Relaxed crystal structures

WNiSi (Cmcm), relaxed in r2SCAN:
{"group": "Cmcm", "cell": {"a": 4.789, "b": 8.024, "c": 7.57}, "sites": [["W", "8f", 0, 0.3356, 0.0654], ["Ni", "4a", 0, 0, 0], ["Ni", "4c", 0, 0.8161, 0.25], ["Si", "8g", 0.2512, 0.0782, 0.25]]}

W6Ni3Si4 (C2/m), relaxed in r2SCAN:
{"group": "C2/m", "cell": {"a": 8.046, "b": 4.823, "c": 9.108, "beta": 107.71}, "sites": [["Ni", "2a", 0, 0, 0], ["Ni", "4i", 0.0987, 0, 0.7689], ["Si", "8j", 0.3457, 0.2501, 0.7771], ["W", "4i", 0.1682, 0, 0.4992], ["W", "4i", 0.3533, 0, 0.0527], ["W", "4i", 0.4511, 0, 0.3553]]}

NiIr5Si2 (I422), relaxed in r2SCAN:
{"group": "I422", "cell": {"a": 5.229, "c": 7.83}, "sites": [["Ni", "2a", 0, 0, 0], ["Ir", "2b", 0, 0, 0.5], ["Si", "4c", 0, 0.5, 0], ["Ir", "8j", 0.185, 0.685, 0.25]]}

NiIr5Si2 (Fmm2), relaxed in r2SCAN:
{"group": "Fmm2", "cell": {"a": 7.877, "b": 7.311, "c": 7.395}, "sites": [["Ni", "4a", 0, 0, 0.18], ["Ir", "4a", 0, 0, 0.8127], ["Ir", "8c", 0, 0.3152, -0.0114], ["Ir", "8b", 0.25, 0.25, 0.2361], ["Si", "8d", 0.2474, 0, 0.0018]]}

NiIr5Si4 (P3m1), relaxed in r2SCAN:
{"group": "P3m1", "cell": {"a": 3.779, "c": 11.727}, "sites": [["Ir", "1a", 0, 0, 0], ["Ir", "1a", 0, 0, 0.3055], ["Ir", "1a", 0, 0, 0.5286], ["Ir", "1a", 0, 0, 0.7542], ["Si", "1b", "1/3", "2/3", 0.0886], ["Si", "1c", "2/3", "1/3", 0.3857], ["Si", "1b", "1/3", "2/3", 0.6185], ["Si", "1c", "2/3", "1/3", 0.8405], ["Ir", "1c", "2/3", "1/3", 0.1565], ["Ni", "1b", "1/3", "2/3", 0.8801]]}

NiIr5Si4 (P-3m1), relaxed in r2SCAN:
{"group": "P-3m1", "cell": {"a": 3.955, "c": 10.165}, "sites": [["Ni", "1a", 0, 0, 0], ["Ir", "1b", 0, 0, 0.5], ["Si", "2d", "1/3", "2/3", 0.0933], ["Ir", "2d", "1/3", "2/3", 0.3304], ["Si", "2d", "1/3", "2/3", 0.6042], ["Ir", "2d", "1/3", "2/3", 0.847]]}

NiIr3Si2 (P21/m), relaxed in r2SCAN:
{"group": "P2_1/m", "cell": {"a": 5.207, "b": 3.944, "c": 7.498, "beta": 91.47}, "sites": [["Ir", "2e", 0.8414, 0.25, 0.0792], ["Ir", "2e", 0.3189, 0.25, 0.4398], ["Ni", "2e", 0.9678, 0.25, 0.7035], ["Ir", "2e", 0.4817, 0.25, 0.7922], ["Si", "2e", 0.2976, 0.25, 0.0968], ["Si", "2e", 0.8098, 0.25, 0.3989]]}

Hf6NiSi3 (Amm2), relaxed in r2SCAN:
{"group": "Amm2", "cell": {"a": 3.655, "b": 9.889, "c": 9.88}, "sites": [["Ni", "2a", 0, 0, 0.125], ["Si", "2a", 0, 0, 0.8823], ["Si", "4d", 0, 0.3765, 0.0047], ["Hf", "4d", 0, 0.245, 0.254], ["Hf", "4e", 0.5, 0.1713, 0.0045], ["Hf", "2b", 0.5, 0, 0.3287], ["Hf", "2b", 0.5, 0, 0.6798]]}

NiIr3Si2 (P-3m1), relaxed in r2SCAN:
{"group": "P-3m1", "cell": {"a": 4.115, "c": 5.249}, "sites": [["Ir", "1a", 0, 0, 0], ["Ni", "1b", 0, 0, 0.5], ["Ir", "2d", "1/3", "2/3", 0.7159], ["Si", "2d", "1/3", "2/3", 0.216]]}

Hf4NiSi4 (C2/m), relaxed in r2SCAN:
{"group": "C2/m", "cell": {"a": 9.751, "b": 3.781, "c": 16.325, "beta": 105.52}, "sites": [["Hf", "4i", 0.0328, 0, 0.4065], ["Hf", "4i", 0.0637, 0, 0.8223], ["Hf", "4i", 0.2773, 0, 0.2912], ["Hf", "4i", 0.8295, 0, 0.9424], ["Ni", "4i", 0.2513, 0, 0.5802], ["Si", "4i", 0.3674, 0, 0.4672], ["Si", "4i", 0.3408, 0, 0.8242], ["Si", "4i", 0.4382, 0, 0.7032], ["Si", "4i", 0.5531, 0, 0.9406]]}

NiOs3Si4 (R3), relaxed in r2SCAN:
{"group": "R3", "cell": {"a": 6.558, "c": 8.246}, "sites": [["Ni", "3a", 0, 0, 0.132], ["Si", "3a", 0, 0, 0.8323], ["Os", "9b", 0.3506, 0.4153, 0.2748], ["Si", "9b", 0.9527, 0.2358, 0.3768]]}

NiIr5Si4 (P3m1), relaxed in r2SCAN:
{"group": "P3m1", "cell": {"a": 3.955, "c": 10.184}, "sites": [["Ir", "1a", 0, 0, 0], ["Ir", "1a", 0, 0, 0.4833], ["Si", "1b", "1/3", "2/3", 0.1017], ["Ni", "1b", "1/3", "2/3", 0.3314], ["Si", "1b", "1/3", "2/3", 0.5935], ["Ir", "1b", "1/3", "2/3", 0.8303], ["Si", "1c", "2/3", "1/3", 0.891], ["Ir", "1c", "2/3", "1/3", 0.6533], ["Si", "1c", "2/3", "1/3", 0.3953], ["Ir", "1c", "2/3", "1/3", 0.167]]}

W4NiSi3 (I4/mcm), relaxed in r2SCAN:
{"group": "I4/mcm", "cell": {"a": 9.561, "c": 4.766}, "sites": [["W", "16k", 0.0827, 0.2241, 0], ["Ni", "4b", 0, 0.5, 0.25], ["Si", "4a", 0, 0, 0.25], ["Si", "8h", 0.1533, 0.6533, 0]]}
